Relaxed crystal structures

Ba3FeO5 (Fmmm), relaxed in r2SCAN+U:
{"group": "Fmmm", "cell": {"a": 10.133, "b": 10.386, "c": 11.829}, "sites": [["Ba", "8f", 0.25, 0.25, 0.25], ["Ba", "8g", 0.1744, 0, 0], ["Ba", "8h", 0, 0.3221, 0], ["Fe", "8i", 0, 0, 0.2508], ["O", "8e", 0.25, 0.25, 0], ["O", "16m", 0, 0.1368, 0.1527], ["O", "16n", 0.1351, 0, 0.3464]]}

Cs3FeO5 (I4/mcm), relaxed in r2SCAN+U:
{"group": "I4/mcm", "cell": {"a": 8, "c": 12.426}, "sites": [["Cs", "4a", 0, 0, 0.25], ["Cs", "8h", 0.1828, 0.6828, 0], ["Fe", "4b", 0, 0.5, 0.25], ["O", "4c", 0, 0, 0], ["O", "16l", 0.1179, 0.6179, 0.6725]]}

Na5Fe4O9 (Imm2), relaxed in r2SCAN+U:
{"group": "Imm2", "cell": {"a": 9.864, "b": 10.075, "c": 5.025}, "sites": [["Na", "2a", 0, 0, 0], ["Na", "4c", 0.3327, 0, 0.0195], ["Na", "4d", 0, 0.3146, 0.9955], ["Fe", "8e", 0.171, 0.1662, 0.5027], ["O", "2b", 0, 0.5, 0.2231], ["O", "4c", 0.1842, 0, 0.6736], ["O", "4d", 0, 0.167, 0.3291], ["O", "8e", 0.1926, 0.3051, 0.7476]]}

CaFe2O4 (R3m), relaxed in r2SCAN+U:
{"group": "R3m", "cell": {"a": 6.125, "c": 15.658}, "sites": [["Ca", "3a", 0, 0, 0], ["Ca", "3a", 0, 0, 0.3767], ["Fe", "3a", 0, 0, 0.6185], ["Fe", "9b", 0.8375, 0.1625, 0.1659], ["O", "3a", 0, 0, 0.2357], ["O", "3a", 0, 0, 0.7514], ["O", "9b", 0.1499, 0.8501, 0.1004], ["O", "9b", 0.8346, 0.1654, 0.9068]]}

CdFe2O4 (R3m), relaxed in r2SCAN+U:
{"group": "R3m", "cell": {"a": 6.092, "c": 15.49}, "sites": [["Cd", "3a", 0, 0, 0], ["Cd", "3a", 0, 0, 0.3746], ["Fe", "3a", 0, 0, 0.6212], ["Fe", "9b", 0.8355, 0.1645, 0.1666], ["O", "3a", 0, 0, 0.2367], ["O", "3a", 0, 0, 0.7537], ["O", "9b", 0.1517, 0.8483, 0.1005], ["O", "9b", 0.8347, 0.1653, 0.9071]]}

Na5Fe4O9 (P-3m1), relaxed in r2SCAN+U:
{"group": "P-3m1", "cell": {"a": 3.03, "c": 24.508}, "sites": [["Na", "1a", 0, 0, 0], ["Na", "2d", "1/3", "2/3", 0.2182], ["Na", "2d", "1/3", "2/3", 0.5622], ["Fe", "2c", 0, 0, 0.3274], ["Fe", "2d", "1/3", "2/3", 0.8909], ["O", "1b", 0, 0, 0.5], ["O", "2c", 0, 0, 0.1534], ["O", "2d", "1/3", "2/3", 0.0647], ["O", "2d", "1/3", "2/3", 0.371], ["O", "2d", "1/3", "2/3", 0.7172]]}
